Relaxed crystal structures

Li3NiSi (R3m), relaxed in r2SCAN:
{"group": "R3m", "cell": {"a": 4.014, "c": 13.779}, "sites": [["Li", "3a", 0, 0, 0], ["Ni", "3a", 0, 0, 0.1748], ["Li", "3a", 0, 0, 0.4057], ["Li", "3a", 0, 0, 0.5864], ["Si", "3a", 0, 0, 0.8195]]}

Li2NiSi (P63/mmc), relaxed in PBEsol:
{"group": "P6_3/mmc", "cell": {"a": 3.901, "c": 8.144}, "sites": [["Si", "2b", 0, 0, 0.25], ["Ni", "2c", "1/3", "2/3", 0.25], ["Li", "4f", "1/3", "2/3", 0.5799]]}

Li2NiSi (R-3m), relaxed in r2SCAN:
{"group": "R-3m", "cell": {"a": 4.022, "c": 20.29}, "sites": [["Li", "3a", 0, 0, 0], ["Li", "3b", 0, 0, 0.5], ["Li", "6c", 0, 0, 0.1211], ["Ni", "6c", 0, 0, 0.3753], ["Si", "6c", 0, 0, 0.2622]]}

Li2NiSi (P4/nmm), relaxed in r2SCAN:
{"group": "P4/nmm", "origin": 1, "cell": {"a": 4.042, "c": 5.925}, "sites": [["Ni", "2a", 0, 0, 0], ["Li", "2b", 0, 0, 0.5], ["Si", "2c", 0, 0.5, 0.2015], ["Li", "2c", 0, 0.5, 0.7615]]}
